Relaxed structures: Al0.625Ga0.375As0.5Sb0.5/InAs0.5P0.5 on InAs(001)

Each layer is strained to the substrate's lattice, and an alloy is one quasirandom cell.

Bulk Al0.625Ga0.375As0.5Sb0.5, strained in its (001) plane (10 Al, 8 As, 6 Ga and 8 Sb atoms), relaxed in r2SCAN+rVV10:
32
Lattice="8.6069 0 0 0 8.6069 0 0 0 11.4299" pbc="T T T"
Al 4.192 4.31 0.622
Ga 0.117 4.414 0.719
Ga 4.292 8.596 0.721
Al 0.011 8.502 0.811
As 2.19 4.335 2.089
Sb 6.439 4.323 2.093
As 2.182 8.579 2.086
As 6.425 8.563 2.077
Ga 2.166 2.144 3.374
Al 2.26 6.468 3.449
Ga 6.45 2.02 3.46
Ga 6.348 6.562 3.554
Sb 0.033 2.109 4.939
Sb 4.278 2.125 4.949
Sb 0.024 6.494 4.939
As 4.262 6.502 4.927
Al 4.294 4.442 6.309
Al 8.603 4.306 6.433
Al 4.189 8.488 6.425
Ga 0.118 8.6 6.524
Sb 2.188 4.33 7.92
Sb 6.407 4.343 7.919
As 2.191 8.564 7.918
Sb 6.435 8.578 7.903
Al 2.266 2.027 9.3
Al 6.32 2.148 9.407
Al 2.16 6.565 9.404
Al 6.457 6.471 9.51
Sb 0.023 2.133 10.768
As 4.258 2.118 10.783
As 0.038 6.494 10.776
As 4.273 6.486 10.771

A superlattice of the two layers (13 Al, 26 As, 11 Ga, 24 In, 10 P and 12 Sb atoms), relaxed in r2SCAN:
96
Lattice="8.6069 0 0 0 8.6069 0 0 0 34.7559" pbc="T T T"
Al 4.214 4.348 0.682
Ga 4.282 8.562 0.738
Ga 0.088 4.335 0.767
Al 0.02 8.586 0.782
As 2.182 4.324 2.105
As 2.169 8.585 2.087
As 6.435 8.575 2.066
Sb 6.437 4.314 2.153
Ga 2.173 2.14 3.384
Al 2.237 6.468 3.447
Ga 6.436 2.006 3.483
Ga 6.371 6.581 3.559
Sb 0.032 2.104 4.943
As 4.261 6.508 4.908
Sb 4.272 2.121 4.97
Sb 0.027 6.501 4.961
Al 4.295 4.45 6.302
Al 8.602 4.303 6.433
Al 4.187 8.48 6.423
Ga 0.119 8.606 6.537
Sb 2.19 4.332 7.913
Sb 6.406 4.344 7.914
As 2.194 8.564 7.914
Sb 6.431 8.577 7.9
Al 2.268 2.025 9.287
Al 6.318 2.147 9.397
Al 2.16 6.569 9.392
Al 6.455 6.471 9.502
Sb 0.025 2.127 10.752
As 4.255 2.114 10.766
As 0.041 6.502 10.755
As 4.269 6.492 10.755
Al 4.181 4.31 12.016
Ga 0.126 4.419 12.114
Ga 4.294 8.598 12.145
Al 0.011 8.498 12.231
As 2.192 4.34 13.495
Sb 6.435 4.332 13.45
As 2.183 8.574 13.507
As 6.428 8.564 13.504
Ga 2.156 2.148 14.782
Ga 6.472 2.063 14.839
Al 2.271 6.463 14.877
Ga 6.326 6.529 14.954
Sb 0.025 2.142 16.335
Sb 4.297 2.147 16.305
Sb 0.009 6.47 16.301
As 4.273 6.467 16.342
In 4.269 4.383 17.969
In 4.277 8.534 17.971
In 0.039 4.331 18.06
In 0.024 8.585 18.072
P 2.181 4.331 19.482
As 6.43 4.328 19.5
As 6.425 8.584 19.51
As 2.182 8.585 19.557
In 2.179 2.221 20.954
In 6.431 2.155 20.996
In 2.195 6.39 21.021
In 6.412 6.452 21.061
As 0.016 2.171 22.469
As 4.29 2.169 22.517
As 0.014 6.435 22.504
P 4.29 6.433 22.502
In 4.255 8.553 23.947
In 0.054 0.006 23.98
In 0.001 4.296 24.032
In 4.302 4.352 24
P 2.164 4.313 25.432
P 6.443 4.315 25.426
P 2.166 8.592 25.434
As 6.446 8.594 25.426
In 2.197 2.152 26.83
In 6.407 2.201 26.869
In 2.155 6.449 26.87
In 6.454 6.404 26.91
As 0.01 2.166 28.313
P 4.29 2.169 28.311
P 0.013 6.431 28.302
P 4.293 6.435 28.311
In 4.313 -0.001 29.695
In 8.596 8.55 29.738
In 4.252 4.301 29.76
In 0.054 4.351 29.803
As 6.444 4.313 31.242
As 2.164 8.594 31.204
As 6.442 8.592 31.248
P 2.166 4.314 31.26
In 2.143 2.168 32.679
In 6.467 2.155 32.746
In 2.205 6.437 32.711
In 6.399 6.447 32.779
As 4.281 2.145 34.222
As 0.025 6.465 34.215
P 4.277 6.457 34.236
As 0.026 2.148 34.265
